Relaxed structures from a DFT study of interstitial Si in GaAl7N8 (Cm)

They can include metastable forms and reference structures, such as a clean host or a free molecule. Learned potentials proposed many of the starting structures, and made any amorphous part.

A periodic cell (Al28Ga4N32Si, charge +2), relaxed in r2SCAN:
65
Lattice="-5.0094 -6.2314 -5.3961 5.0094 -6.2314 5.3961 -5.0098 -6.2314 5.3975" pbc="T T T"
Ga -4.998 -6.233 -5.371
Al -5.004 -7.77 -2.708
Al -2.54 -6.233 -1.865
N -4.371 -9.309 -1.822
Al -2.456 -9.312 -1.788
N -4.398 -6.232 -1.842
Al -2.454 -3.154 -1.788
N -6.901 -12.464 0.004
N -6.96 -9.32 0.015
Ga -5.002 -9.337 0.012
N -1.889 -9.322 0.02
Al 0.002 -9.334 0.012
Al -4.91 -6.233 -0.034
N -2.056 -6.232 -0.02
N -1.889 -3.144 0.02
Al 0.003 -3.131 0.009
Al -7.501 -10.895 0.904
N -4.382 -10.941 0.876
Al -2.486 -10.901 0.88
N 0.626 -10.849 0.918
N -4.404 -7.765 0.937
Al -2.535 -7.81 0.915
Al -2.536 -4.655 0.915
N 0.626 -1.617 0.918
N 0.518 -7.705 1.004
N 0.517 -4.759 1.002
Si 1.132 -6.229 1.797
N -6.89 -14.003 2.69
Al -5.001 -14.018 2.653
N -1.885 -14.029 2.67
N -6.889 -10.926 2.689
Al -5.001 -10.911 2.653
N -1.885 -10.9 2.669
Al 0.005 -10.925 2.688
Al -4.911 -7.833 2.748
N -2.009 -7.825 2.738
N -2.009 -4.638 2.738
Al -0.198 -7.971 2.808
Al -0.198 -4.496 2.808
N -4.355 -12.464 3.503
N 0.477 -6.233 3.462
Al 2.767 -6.233 3.532
N -4.404 -15.507 3.636
Al -2.541 -15.506 3.627
Al -2.443 -12.464 3.553
N -4.401 -9.422 3.634
Al -2.539 -9.422 3.627
N 0.64 -9.388 3.574
N -4.396 -6.233 3.586
Al -2.526 -6.232 3.633
Ga -5.214 -12.465 5.15
N -1.771 -12.465 5.288
N -1.95 -9.377 5.412
Ga 0.008 -9.359 5.407
Al 0.004 -6.233 5.392
N 3.062 -6.233 5.372
Al -2.25 -13.962 6.343
Al -2.248 -10.967 6.342
N 0.604 -10.932 6.333
Al -2.491 -7.802 6.3
N 0.628 -7.756 6.272
Al 2.523 -7.795 6.277
Al 0.097 -10.864 8.144
N -1.764 -14.117 8.161
N -1.766 -10.813 8.161

A periodic cell (Al28Ga4N32Si, charge +4), relaxed in r2SCAN:
65
Lattice="-5.0094 -6.2314 -5.3961 5.0094 -6.2314 5.3961 -5.0098 -6.2314 5.3975" pbc="T T T"
Al -4.345 -7.784 -2.73
Si -6.49 -9.401 -1.881
N -4.709 -9.381 -1.847
Al -1.997 -9.396 -1.789
N -4.39 -6.221 -1.779
Al -2.498 -6.139 -1.769
Al -2.443 -3.141 -1.788
N -7.021 -9.312 -0.182
Al -4.966 -6.229 0.01
N -1.936 -6.234 0.01
Ga -0.025 -6.21 0.006
N -1.881 -3.134 0.019
Al -0.173 -9.482 0.149
Ga -4.803 -9.369 0.109
N -2.029 -9.382 0.063
N -4.404 -11.008 0.922
Al -2.527 -10.983 0.917
Al -7.504 -10.933 0.855
N 0.63 -10.929 0.918
Al -2.512 -7.772 0.926
N -4.399 -7.75 0.943
Al -2.486 -4.656 0.913
N 0.672 -4.673 0.862
N 0.641 -1.623 0.851
Al -5.235 -13.963 2.516
Al 0.18 -4.815 2.616
N -7.15 -14.002 2.657
N -6.857 -10.915 2.662
Al -4.965 -10.948 2.709
N -1.845 -10.897 2.659
Al 0.052 -10.923 2.693
Al -4.945 -7.809 2.745
N -1.835 -7.786 2.669
Al 0.065 -7.842 2.665
N -1.78 -4.654 2.696
N -2.133 -14.18 2.849
N 0.68 -9.377 3.516
N -4.887 -15.513 3.633
N -4.323 -12.631 3.569
Al -2.323 -12.387 3.562
N -4.367 -9.397 3.581
Al -2.467 -9.351 3.558
N 0.663 -6.306 3.554
Al 2.547 -6.288 3.626
N -4.338 -6.228 3.558
Al -2.448 -6.224 3.574
Al -3.524 -14.42 4.252
Ga 0.027 -9.383 5.34
Al 0.018 -6.267 5.328
N -1.87 -12.501 5.376
Al -4.99 -9.376 5.372
N -1.911 -9.38 5.352
Ga -5.013 -6.27 5.383
N 3.06 -6.292 5.439
N -1.87 -6.226 5.354
N -4.28 -14.127 6.149
Al -2.497 -7.803 6.137
Al -2.459 -10.92 6.262
N 0.644 -10.938 6.324
Al 2.466 -7.855 6.327
N 0.57 -7.782 6.271
Al -2.33 -13.997 6.403
N -1.824 -14.055 8.142
N -1.911 -10.98 8.073
Al 0.019 -10.953 8.075

A periodic cell (Al28Ga4N32Si), relaxed in r2SCAN:
65
Lattice="-5.0094 -6.2314 -5.3961 5.0094 -6.2314 5.3961 -5.0098 -6.2314 5.3975" pbc="T T T"
Al -5.008 -7.775 -2.725
Al -2.552 -6.209 -1.875
N -4.343 -9.301 -1.829
Al -2.442 -9.307 -1.796
N -4.411 -6.258 -1.838
Al -2.492 -3.122 -1.807
Ga -0.228 -5.946 -0.167
N -2.12 -6.146 -0.06
N -6.887 -9.368 -0.029
Ga -4.958 -9.328 -0.016
N -1.85 -9.293 0.018
Al -4.918 -6.213 -0.019
N -1.92 -3.079 -0.001
Al 0.059 -9.375 0.07
Al -7.512 -10.901 0.882
N -4.367 -10.932 0.863
Al -2.476 -10.883 0.872
N 0.618 -10.946 0.916
N -4.365 -7.752 0.925
Al -2.477 -7.752 0.9
Al -2.545 -4.601 0.914
N 0.612 -1.523 0.901
N 0.591 -4.373 0.954
N 0.895 -8.323 1.35
Si 0.908 -6.568 1.536
Al -5.003 -10.869 2.635
N -6.892 -13.988 2.688
Al -5.001 -13.982 2.713
N -1.901 -14.015 2.663
Al 0.006 -10.959 2.697
N -6.899 -10.895 2.667
N -1.891 -10.9 2.67
Al -4.907 -7.775 2.722
N -1.946 -7.833 2.732
N -1.923 -4.637 2.708
Al -0.072 -4.514 2.695
Al -0.133 -8.105 2.91
N 0.535 -6.298 3.443
N -4.384 -12.399 3.516
Al 2.561 -6.229 3.467
Al -2.507 -15.532 3.606
Al -2.466 -12.459 3.586
N -4.404 -9.36 3.59
Al -2.544 -9.411 3.631
N -4.34 -6.208 3.571
Al -2.468 -6.217 3.605
N -4.394 -15.519 3.65
N 0.624 -9.515 3.738
N -1.773 -12.485 5.311
N 3.017 -6.21 5.329
N -1.972 -9.383 5.422
Al -5.039 -9.224 5.364
N -1.875 -6.237 5.389
Al 0.009 -6.234 5.378
Ga 4.979 -6.223 5.365
Ga -0.046 -9.393 5.51
Al -2.508 -7.797 6.291
Al 2.492 -7.759 6.269
N 0.603 -7.746 6.314
Al -2.256 -14.057 6.365
Al -2.504 -11.005 6.353
N 0.608 -10.938 6.396
N -1.831 -10.841 8.142
N -1.739 -14.066 8.184
Al 0.036 -10.877 8.157

A periodic cell (Al28Ga4N32Si, charge -2), relaxed in r2SCAN:
65
Lattice="-5.0094 -6.2314 -5.3961 5.0094 -6.2314 5.3961 -5.0098 -6.2314 5.3975" pbc="T T T"
Al -5.045 -7.735 -2.661
Al -2.471 -9.302 -1.871
N -4.371 -9.301 -1.837
N -4.398 -6.159 -1.809
Al -2.499 -6.132 -1.765
Al -2.301 -3.068 -1.81
N -1.894 -9.31 -0.061
Al -4.996 -12.487 0.034
N -6.891 -12.322 0.034
N -6.936 -9.304 0.007
Ga -4.989 -9.306 -0.002
Al -4.955 -6.18 0.007
N -1.917 -6.185 -0.017
N -1.787 -3.092 0.023
Al -2.473 -10.892 0.805
Al -2.477 -7.738 0.823
N -4.364 -10.921 0.874
Al -7.501 -10.816 0.898
N 0.646 -10.847 0.861
N 0.622 -7.829 0.907
N -4.347 -7.721 0.866
N 0.558 -1.534 0.949
Al -2.326 -4.648 0.964
N 0.454 -4.76 1.114
N -1.799 -10.839 2.502
Al -5.012 -10.88 2.64
Al 0.059 -10.837 2.649
Al -5.039 -7.661 2.606
N -1.885 -7.715 2.584
Al -4.974 -13.964 2.691
N -6.883 -10.886 2.67
Al 0.015 -7.803 2.71
N -6.883 -13.889 2.792
N -1.902 -13.917 2.781
Al -0.045 -4.665 2.837
N -1.905 -4.613 2.805
Al -2.651 -9.319 3.295
N 0.838 -9.328 3.449
N -4.591 -9.23 3.371
N -4.366 -6.19 3.542
N -4.42 -15.531 3.58
Al -2.513 -15.49 3.616
N -4.385 -12.401 3.553
N 0.58 -6.252 3.648
Al -2.479 -6.224 3.621
Al 2.478 -6.241 3.628
Al -2.502 -12.138 3.747
N -2.968 -10.38 4.763
Al -4.709 -9.44 5.338
Ga 0.37 -9.39 5.346
Al -5.009 -15.558 5.368
Ga -5.01 -12.472 5.391
Si -1.772 -9.231 5.415
N 3.083 -6.23 5.374
N -1.808 -12.558 5.492
Al -2.5 -14.034 6.312
N 0.739 -7.718 6.349
Al -2.636 -11.108 6.423
N 0.816 -10.987 6.362
Al 2.626 -7.755 6.357
Al -2.602 -7.497 6.46
N -1.899 -13.938 8.076
Al 0.024 -10.862 8.06
N -1.895 -10.942 8.175
Ga -0.003 -12.44 10.752

A periodic cell (Al28Ga4N32Si, charge -4), relaxed in r2SCAN:
65
Lattice="-5.0094 -6.2314 -5.3961 5.0094 -6.2314 5.3961 -5.0098 -6.2314 5.3975" pbc="T T T"
Al -5.011 -7.871 -2.756
N -4.447 -6.258 -1.937
Al -2.598 -6.252 -1.927
Al -2.544 -9.39 -1.829
Al -7.506 -9.336 -1.791
Al -2.509 -3.123 -1.795
N -4.419 -9.325 -1.705
N -2.314 -6.279 -0.107
Al -4.803 -6.247 -0.052
N -1.998 -12.448 -0.011
N -1.913 -9.352 -0.002
Al -0.012 -9.389 0.014
N -6.959 -9.342 -0.001
Al -0.03 -3.207 -0.028
N -1.98 -3.059 0.016
N -6.953 -12.494 0.061
Ga -5.032 -9.326 0.065
Al -5.053 -12.465 0.21
N 0.55 -1.544 0.85
Al -7.574 -10.892 0.869
Al -2.544 -10.901 0.901
N 0.572 -10.926 0.882
Al -2.494 -7.804 0.913
Al -2.469 -4.673 0.893
N -4.428 -10.88 0.998
N -4.386 -7.771 0.978
N 0.743 -8.218 1.146
Si 0.687 -6.352 1.148
N 0.902 -4.024 1.312
N -6.981 -10.893 2.631
N -6.936 -14.062 2.673
Al -5.025 -14.07 2.705
N -1.887 -14.061 2.67
N -1.887 -10.892 2.672
Al -0.004 -10.897 2.663
Al -4.964 -7.757 2.735
N -1.895 -7.803 2.724
N -1.913 -4.668 2.731
Al -5.035 -10.846 2.778
Al -0.005 -7.765 2.829
Al 0.017 -4.748 2.769
N -4.298 -12.513 3.268
Al 2.422 -6.246 3.519
N -4.4 -15.583 3.627
Al -2.448 -12.486 3.579
Al -2.484 -9.362 3.604
N 0.614 -9.395 3.62
N -4.336 -9.264 3.574
N -4.338 -6.215 3.576
Al -2.454 -6.24 3.627
N 0.571 -6.249 3.923
Ga -5.375 -11.871 4.88
N -1.666 -12.492 5.289
N -1.9 -9.399 5.373
Ga 0.007 -9.391 5.425
Ga 4.948 -6.24 5.369
Al -2.428 -13.958 6.344
Al -2.588 -7.9 6.28
Al 2.463 -7.768 6.3
Al -2.475 -11.023 6.358
N 0.644 -10.934 6.363
N 0.581 -7.824 6.356
Al 0.048 -10.916 8.124
N -1.819 -14.054 8.162
N -1.797 -10.922 8.177

A periodic cell (Al28Ga4N32Si, charge -3, atomic moments summing to 0.4 μB), relaxed in r2SCAN:
65
Lattice="-5.0094 -6.2314 -5.3961 5.0094 -6.2314 5.3961 -5.0098 -6.2314 5.3975" pbc="T T T"
Al -5.025 -7.725 -2.653
Al -2.476 -9.309 -1.878
N -4.373 -9.301 -1.824
N -4.392 -6.149 -1.804
Al -2.498 -6.139 -1.778
Al -2.291 -3.065 -1.8
N -1.903 -9.307 -0.067
Al -5 -12.512 0.046
N -6.901 -12.329 0.03
N -6.941 -9.314 0.016
Ga -4.994 -9.293 0.01
N -1.919 -6.176 -0.025
N -1.755 -3.091 0.023
Al -2.481 -10.896 0.793
N -4.354 -7.687 0.85
Al -2.484 -7.726 0.811
N -4.373 -10.919 0.867
Al -7.505 -10.83 0.906
N 0.643 -10.834 0.88
N 0.616 -7.828 0.908
Al -2.316 -4.636 0.967
N 0.559 -1.53 0.956
N 0.444 -4.766 1.141
N -1.815 -10.853 2.478
Al -5.006 -10.883 2.642
N -1.884 -7.708 2.562
Al -5.042 -7.645 2.592
Al -4.98 -13.984 2.668
N -6.879 -10.885 2.672
Al 0.038 -10.817 2.686
Al 0.013 -7.798 2.714
N -6.893 -13.905 2.783
N -1.875 -13.923 2.801
N -1.906 -4.616 2.817
Al -0.048 -4.668 2.857
Al -2.665 -9.327 3.289
N -4.604 -9.214 3.338
N -4.417 -12.431 3.541
N 0.853 -9.305 3.458
N -4.365 -6.184 3.544
N -4.417 -15.534 3.591
Al -2.508 -15.488 3.621
Al -2.48 -6.24 3.621
Al 2.482 -6.242 3.628
Al -2.533 -12.134 3.749
N 0.584 -6.253 3.659
N -3.048 -10.458 4.716
Al -4.682 -9.452 5.329
Ga -4.993 -18.663 5.372
Al -5.017 -15.555 5.377
Ga -5.008 -12.461 5.391
Al 0.028 -12.353 5.397
Si -1.791 -9.297 5.364
Ga 0.372 -9.334 5.372
N 3.106 -6.224 5.364
N -1.829 -12.581 5.491
Al -2.509 -14.041 6.319
Al -2.644 -11.11 6.411
N 0.832 -10.959 6.38
N 0.832 -7.669 6.382
Al 2.684 -7.749 6.368
Al -2.574 -7.557 6.424
N -1.901 -13.937 8.077
Al 0.027 -10.857 8.065
N -1.889 -10.948 8.18

A periodic cell (Al28Ga4N32Si, charge -1, atomic moments summing to 0.5 μB), relaxed in r2SCAN:
65
Lattice="-5.0094 -6.2314 -5.3961 5.0094 -6.2314 5.3961 -5.0098 -6.2314 5.3975" pbc="T T T"
Al -5.019 -7.757 -2.667
N -4.369 -9.319 -1.841
Al -2.475 -9.296 -1.838
N -4.412 -6.173 -1.805
Al -2.286 -3.069 -1.836
Al -2.517 -6.13 -1.725
Al -4.996 -12.483 0.02
N -6.899 -12.279 0.02
N -6.944 -9.286 -0.002
Ga -4.996 -9.317 -0.005
N -1.901 -9.326 -0.031
N -1.923 -6.205 0.016
N -1.8 -3.092 0.009
Al -2.482 -10.908 0.818
N -4.368 -10.925 0.873
Al -7.519 -10.789 0.899
N 0.626 -10.848 0.873
Al -2.49 -7.755 0.857
N 0.61 -7.832 0.907
N -4.365 -7.724 0.866
Al -2.322 -4.657 0.963
N 0.591 -1.522 0.95
Al -7.591 -13.63 1.132
N 0.441 -4.769 1.069
Al -5.031 -10.916 2.627
N -1.841 -10.893 2.558
Al -5.039 -7.683 2.608
Al -4.976 -13.973 2.692
N -1.88 -13.969 2.747
N -6.896 -10.91 2.669
Al 0.045 -10.853 2.659
N -1.907 -7.78 2.662
Al 0.02 -7.813 2.713
Al -0.038 -4.677 2.811
N -1.899 -4.629 2.791
N -6.883 -13.881 2.851
Al -2.703 -9.39 3.281
N -4.619 -9.277 3.369
N 0.846 -9.34 3.427
N -4.374 -6.199 3.536
N -4.422 -15.543 3.579
Al -2.515 -15.523 3.607
N -4.356 -12.407 3.557
Al -2.465 -12.342 3.629
N 0.584 -6.255 3.631
Al -2.489 -6.215 3.622
Al 2.483 -6.223 3.599
N -2.909 -10.036 4.945
Al -4.726 -9.407 5.35
Ga 0.475 -9.393 5.329
Al -5.015 -15.563 5.371
Ga -5.023 -12.493 5.377
N -1.857 -12.516 5.425
Al 0.036 -12.415 5.397
N 3.092 -6.219 5.351
Si -1.63 -9.07 5.51
Al -2.511 -14.016 6.295
Al 2.634 -7.753 6.325
Al -2.677 -11.123 6.376
N 0.813 -10.999 6.354
N 0.762 -7.696 6.357
Al 0.025 -10.866 8.049
N -1.897 -13.928 8.054
N -1.907 -10.901 8.1
Ga 0.004 -12.435 10.75

A periodic cell (Al28Ga4N32Si, charge +1, atomic moments summing to 0.7 μB), relaxed in r2SCAN:
65
Lattice="-5.0094 -6.2314 -5.3961 5.0094 -6.2314 5.3961 -5.0098 -6.2314 5.3975" pbc="T T T"
Al -5.004 -7.76 -2.706
Al -2.55 -6.232 -1.876
N -4.36 -9.259 -1.767
Al -2.454 -9.316 -1.788
N -4.404 -6.233 -1.831
Al -2.455 -3.15 -1.788
Al 0.011 -9.383 0.023
N -6.949 -9.329 0.009
Ga -5.007 -9.311 0.039
N -1.883 -9.329 0.016
Al -4.925 -6.233 -0.017
N -2.074 -6.232 -0.041
N -1.884 -3.135 0.016
Al 0.01 -3.082 0.022
Al -7.506 -10.901 0.894
N -4.384 -10.937 0.871
Al -2.491 -10.907 0.869
N 0.623 -10.9 0.918
Al -2.516 -7.813 0.92
Al -2.517 -4.652 0.92
N 0.622 -1.566 0.918
N -4.383 -7.754 0.959
N 0.661 -8.005 1.121
N 0.658 -4.464 1.118
Si 0.972 -6.235 1.613
Al -5 -14.03 2.648
Al -5 -10.897 2.647
N -6.89 -14.005 2.683
N -1.89 -14.027 2.664
N -6.89 -10.922 2.682
N -1.89 -10.901 2.664
Al 0.005 -10.937 2.69
Al -4.938 -7.808 2.747
N -1.958 -7.827 2.735
N -1.958 -4.637 2.735
Al -0.137 -8.017 2.827
Al -0.136 -4.449 2.826
N 0.516 -6.233 3.43
N -4.363 -12.463 3.474
Al 2.613 -6.232 3.479
N -4.404 -15.527 3.629
Al -2.533 -15.517 3.623
Al -2.444 -12.464 3.564
N -4.404 -9.4 3.629
Al -2.534 -9.411 3.623
N 0.65 -9.439 3.63
N -4.364 -6.233 3.581
Al -2.495 -6.232 3.619
Ga -5.227 -12.461 5.129
N -1.776 -12.464 5.296
N 3.033 -6.232 5.337
N -1.94 -9.368 5.406
Ga 0.001 -9.386 5.436
N -1.876 -6.233 5.393
Al 0.009 -6.233 5.377
Ga 4.997 -6.233 5.391
Al -2.496 -7.796 6.29
N 0.624 -7.76 6.268
Al 2.518 -7.789 6.266
Al -2.347 -13.975 6.356
Al -2.349 -10.955 6.356
N 0.625 -10.944 6.355
Al 0.071 -10.888 8.144
N -1.786 -14.097 8.162
N -1.786 -10.832 8.161

A periodic cell (Al28Ga4N32Si, charge +3, atomic moments summing to 0.6 μB), relaxed in r2SCAN:
65
Lattice="-5.0094 -6.2314 -5.3961 5.0094 -6.2314 5.3961 -5.0098 -6.2314 5.3975" pbc="T T T"
Al -5.173 -7.633 -2.602
N -4.41 -9.347 -1.965
N -4.401 -6.2 -1.788
Al -2.494 -6.197 -1.796
Al -2.219 -9.346 -1.741
Al -4.973 -12.452 0.002
N -6.879 -12.429 -0.018
Ga -0.01 -12.435 -0.012
N -6.949 -9.346 -0.017
Ga -5.013 -9.347 0.028
N -1.864 -9.346 0.05
Al 0.041 -9.346 0.047
Ga -0.01 -6.257 -0.012
Al -4.972 -6.241 0.002
N -1.94 -6.208 0.015
N -1.98 -3.115 -0.016
Al -7.497 -10.903 0.904
N -4.371 -10.925 0.889
Al -2.481 -10.908 0.916
N 0.632 -10.901 0.932
N -4.371 -7.768 0.889
Al -2.482 -7.785 0.916
N 0.632 -7.792 0.931
Al -2.547 -4.675 0.903
N 0.603 -4.529 0.99
N 0.606 -1.702 0.99
Si 1.22 -3.117 1.8
N -6.851 -13.973 2.736
Al -4.949 -13.993 2.732
N -1.98 -14.011 2.711
N -6.897 -10.9 2.689
Al -5.008 -10.903 2.665
N -1.892 -10.905 2.703
Al 0 -10.885 2.704
Al -5.008 -7.79 2.664
N -1.892 -7.788 2.703
Al -0.001 -7.808 2.704
N -1.982 -4.681 2.711
Al -0.165 -4.829 2.794
N -4.412 -9.346 3.549
N 0.623 -9.346 3.543
Al 2.492 -9.346 3.547
N -4.449 -15.578 3.624
Al -2.554 -15.577 3.61
N -4.385 -12.417 3.585
Al -2.516 -12.424 3.607
Al -2.505 -9.347 3.567
N -4.385 -6.276 3.585
Al -2.517 -6.269 3.607
N 0.608 -6.262 3.608
Al 2.515 -6.265 3.6
Al -5.17 -9.347 5.205
N -1.87 -12.495 5.378
N -1.917 -9.346 5.365
Ga 0.053 -9.346 5.372
N 3.07 -6.253 5.411
Al -2.487 -14.021 6.3
Al -2.237 -10.959 6.285
N 0.578 -10.941 6.328
N 0.579 -7.752 6.328
Al 2.464 -7.786 6.299
Al -2.243 -7.734 6.286
N -1.888 -14.024 8.085
N -1.841 -10.951 8.132
Al 0.061 -10.932 8.129

A periodic cell (Al28Ga4N32Si, charge +4), relaxed in r2SCAN:
65
Lattice="-5.0094 -6.2314 -5.3961 5.0094 -6.2314 5.3961 -5.0098 -6.2314 5.3975" pbc="T T T"
Si -3.934 -7.661 -2.654
N -4.351 -9.222 -1.967
N -4.244 -6.216 -1.814
Al -2.387 -3.042 -1.787
Al -2.303 -9.43 -1.746
Al -2.307 -6.032 -1.716
N -6.876 -12.381 -0.02
Al -4.988 -12.393 -0.017
N -1.908 -12.419 -0.005
N -6.932 -9.301 0.005
Ga -4.997 -9.277 -0.012
N -1.861 -9.307 0.029
Al -4.958 -6.218 -0.01
N -1.858 -6.176 0.046
Al 0.031 -9.317 0.06
N -1.738 -3.021 0.142
N -4.342 -10.878 0.854
Al -2.451 -10.863 0.908
N 0.676 -10.856 0.929
Al -7.461 -10.846 0.925
N 0.686 -7.787 0.93
N -4.329 -7.719 0.88
Al -2.443 -7.747 0.913
Al -2.478 -4.66 0.901
N 0.672 -4.574 0.929
N 0.65 -1.608 1.041
Al -0.877 -2.771 1.961
Al -4.915 -10.85 2.639
N -2.071 -14.058 2.652
N -7.106 -13.962 2.704
Al -4.948 -13.974 2.712
N -1.821 -10.898 2.689
Al 0.069 -10.884 2.686
N -6.8 -10.812 2.708
Al 0.086 -7.793 2.706
Al -4.92 -7.731 2.661
N -1.808 -7.725 2.696
Al 0.211 -4.789 2.722
N -1.739 -4.475 2.678
N -4.378 -12.416 3.547
N -4.295 -9.296 3.501
Al -2.403 -9.315 3.524
N -4.52 -15.557 3.613
Al -2.441 -12.449 3.572
N 0.725 -9.348 3.577
N 0.693 -6.259 3.628
N -4.302 -6.191 3.57
Al -2.409 -6.166 3.576
Al 2.592 -6.237 3.593
Al -2.65 -15.524 3.709
Al -4.777 -9.362 5.228
Ga -4.981 -18.634 5.404
Ga -4.929 -12.445 5.413
N -1.844 -12.441 5.364
Ga 0.03 -9.353 5.366
N -1.923 -9.339 5.35
Al -2.323 -7.75 6.157
Al 2.36 -7.646 6.25
Al -2.434 -13.975 6.318
Al -2.422 -10.897 6.267
N 0.666 -10.913 6.311
N 0.5 -7.72 6.303
N -1.801 -13.982 8.105
N -1.867 -10.915 8.07
Al 0.028 -10.911 8.084

A periodic cell (Al28Ga4N32Si, charge +3, atomic moments summing to 0.6 μB), relaxed in r2SCAN:
65
Lattice="-5.0094 -6.2314 -5.3961 5.0094 -6.2314 5.3961 -5.0098 -6.2314 5.3975" pbc="T T T"
Al -4.974 -7.79 -2.712
Al -2.411 -6.261 -1.978
N -4.388 -9.373 -1.858
Al -2.468 -9.401 -1.852
N -4.311 -6.249 -1.878
Al -2.521 -3.153 -1.812
N -1.861 -9.433 -0.067
Al -4.105 -6.291 -0.078
N -6.879 -12.476 0.038
Al -4.995 -12.495 0.045
Ga -4.966 -9.368 0.008
N -6.914 -9.32 0.033
N -2.093 -6.277 -0.048
N -1.933 -3.061 -0.036
N -4.367 -10.962 0.91
Al -7.488 -10.908 0.893
Al -2.485 -10.946 0.891
N 0.644 -10.893 0.914
Al -2.389 -7.945 0.925
N 0.544 -7.87 0.914
N -4.269 -7.832 0.906
Al -1.878 -4.645 0.856
N 0.194 -4.64 0.893
N 0.614 -1.589 0.907
Al -5.005 -7.763 2.647
N -6.861 -14.091 2.665
Al -4.973 -14.063 2.674
N -1.854 -13.973 2.707
N -6.869 -10.9 2.677
Al -4.985 -10.899 2.673
N -1.885 -10.916 2.692
Al 0.014 -10.931 2.686
Al 0.01 -7.854 2.717
N -1.854 -7.847 2.695
N -2.051 -4.67 2.734
Al -0.051 -4.696 2.805
N -4.386 -12.477 3.543
N -4.305 -15.542 3.617
Al -2.466 -12.432 3.609
Al -2.528 -9.371 3.553
N 0.609 -9.399 3.581
N -4.426 -9.333 3.553
N -4.286 -6.279 3.589
N 0.516 -6.268 3.609
Al 2.404 -6.291 3.623
Al -2.41 -15.442 3.668
Al -2.399 -6.372 3.668
Ga -5.035 -12.594 5.314
Al -5.076 -9.201 5.287
Al -4.987 -15.653 5.368
Ga -0.076 -9.363 5.38
N -2.055 -9.349 5.367
N 3.058 -6.251 5.363
N -2.135 -12.354 5.531
Al -2.959 -10.741 6.191
Al -2.586 -14.072 6.326
N 0.409 -11.021 6.344
Al -2.51 -7.786 6.291
N 0.613 -7.817 6.305
Al 2.494 -7.78 6.306
Si -1.048 -11.907 6.853
N -2.125 -11.002 7.907
N -1.948 -14.036 8.097
Al 0.924 -10.889 8.148
Ga 0.001 -12.451 10.781

A periodic cell (Al28Ga4N32Si, charge +2), relaxed in r2SCAN:
65
Lattice="-5.0094 -6.2314 -5.3961 5.0094 -6.2314 5.3961 -5.0098 -6.2314 5.3975" pbc="T T T"
Al -5.246 -7.608 -2.617
Al -1.807 -9.354 -1.919
N -4.858 -9.349 -1.95
Al -7.495 -9.347 -1.79
N -4.371 -6.224 -1.794
Al -2.436 -6.206 -1.807
Al -2.459 -3.117 -1.825
Ga -9.989 -12.453 0.008
Al -4.948 -12.456 0.005
N -6.968 -9.349 0.01
Ga -5.01 -9.349 0.009
N -1.818 -9.347 -0.038
Al -4.948 -6.242 0.003
N -1.897 -6.22 0.005
N -1.878 -3.119 0
Al -7.464 -10.915 0.913
N -4.343 -10.921 0.898
Al -2.444 -10.888 0.877
N 0.667 -10.908 0.936
N -4.344 -7.777 0.898
Al -2.445 -7.808 0.878
N 0.667 -7.791 0.936
Al -2.502 -4.684 0.867
N 0.666 -4.537 1.065
N 0.672 -1.701 1.063
Si 1.241 -3.121 2.107
N -2.054 -13.957 2.696
N -6.652 -13.865 2.717
Al -4.795 -13.923 2.703
N -6.861 -10.886 2.695
Al -4.974 -10.885 2.681
N -1.841 -10.886 2.678
Al 0.052 -10.885 2.71
Al -4.976 -7.813 2.681
N -1.841 -7.811 2.68
Al 0.052 -7.813 2.71
N -2.059 -4.74 2.697
Al -0.241 -4.859 2.782
N -4.446 -15.582 3.603
N -4.323 -12.362 3.621
Al -2.48 -12.371 3.626
N -4.363 -9.349 3.586
Al -2.455 -9.35 3.578
N 0.676 -9.349 3.554
N -4.323 -6.338 3.622
Al -2.481 -6.327 3.628
Al 2.573 -6.258 3.591
N 0.637 -6.243 3.603
Al -5.038 -9.35 5.298
Ga -4.978 -12.474 5.406
N -1.844 -12.471 5.394
N -1.879 -9.346 5.373
Ga 0.068 -9.347 5.381
N -1.843 -6.228 5.395
N 3.112 -6.248 5.403
Al -4.913 -15.581 5.453
Al -2.455 -14.014 6.309
Al -2.272 -10.927 6.339
N 0.652 -10.946 6.285
Al -2.278 -7.769 6.344
N 0.655 -7.751 6.288
Al 2.51 -7.785 6.264
N -1.853 -14.04 8.093
N -1.641 -11.068 8.107
Al 0.214 -11.009 8.098

A periodic cell (Al28Ga4N32Si, charge +2), relaxed in r2SCAN:
65
Lattice="-5.0094 -6.2314 -5.3961 5.0094 -6.2314 5.3961 -5.0098 -6.2314 5.3975" pbc="T T T"
Al -5.229 -7.636 -2.591
N -4.663 -9.361 -1.938
Al -2.06 -9.361 -1.881
N -4.409 -6.216 -1.784
Al -2.484 -6.208 -1.791
Al -2.506 -3.128 -1.839
Al -4.988 -12.477 0.016
N -6.978 -9.358 0.011
Ga -5.032 -9.358 0.02
N -1.877 -9.36 -0.02
Al 0.037 -9.358 0.041
Al -4.985 -6.242 0.015
N -1.944 -6.222 0.017
Ga -0.012 -6.247 0.006
N -1.964 -3.127 -0.006
Al -7.503 -10.931 0.912
N -4.384 -10.938 0.895
Al -2.49 -10.91 0.886
N 0.625 -10.914 0.928
N -4.383 -7.781 0.897
Al -2.488 -7.81 0.885
N 0.625 -7.803 0.928
Al -2.538 -4.692 0.901
N 0.56 -4.549 1.026
N 0.579 -1.709 1.024
Si 1.191 -3.137 1.93
Al -4.886 -13.967 2.734
N -2.034 -13.995 2.726
N -6.897 -10.904 2.697
Al -5.009 -10.908 2.676
N -1.885 -10.909 2.677
Al 0.005 -10.895 2.702
Al -5.009 -7.812 2.677
N -1.886 -7.811 2.677
Al 0.004 -7.823 2.701
N -2.042 -4.723 2.727
N -6.745 -13.904 2.754
Al -0.227 -4.855 2.807
N 0.64 -9.359 3.536
N -4.448 -15.59 3.619
Al -2.546 -15.589 3.627
N -4.365 -12.394 3.612
Al -2.513 -12.398 3.632
N -4.405 -9.36 3.569
Al -2.49 -9.361 3.562
N -4.364 -6.327 3.613
Al -2.513 -6.322 3.633
N 0.599 -6.272 3.614
Al 2.525 -6.28 3.606
Al -5.142 -9.36 5.246
N -1.871 -9.356 5.321
N -1.882 -12.466 5.409
Ga 0.062 -9.357 5.368
N -1.884 -6.252 5.409
N 3.066 -6.266 5.414
Ga 4.996 -6.238 5.402
Al -2.494 -14.018 6.309
N 0.604 -10.952 6.32
Al -2.264 -10.897 6.345
Al -2.286 -7.818 6.344
N 0.607 -7.766 6.321
Al 2.472 -7.795 6.299
N -1.888 -14.046 8.093
Al 0.129 -10.984 8.131
N -1.73 -11.05 8.153
